Relaxed crystal structures

Zr2ZnSb3 (P-4m2), relaxed in r2SCAN:
{"group": "P-4m2", "cell": {"a": 3.957, "c": 8.654}, "sites": [["Zr", "2g", 0, 0.5, 0.2661], ["Zn", "1a", 0, 0, 0], ["Sb", "1b", 0.5, 0.5, 0], ["Sb", "2g", 0, 0.5, 0.6254]]}

ZrNiCuZn (F-43m), relaxed in r2SCAN:
{"group": "F-43m", "cell": {"a": 6.111}, "sites": [["Zr", "4a", 0, 0, 0], ["Zn", "4b", 0.5, 0.5, 0.5], ["Cu", "4c", 0.25, 0.25, 0.25], ["Ni", "4d", 0.75, 0.75, 0.75]]}
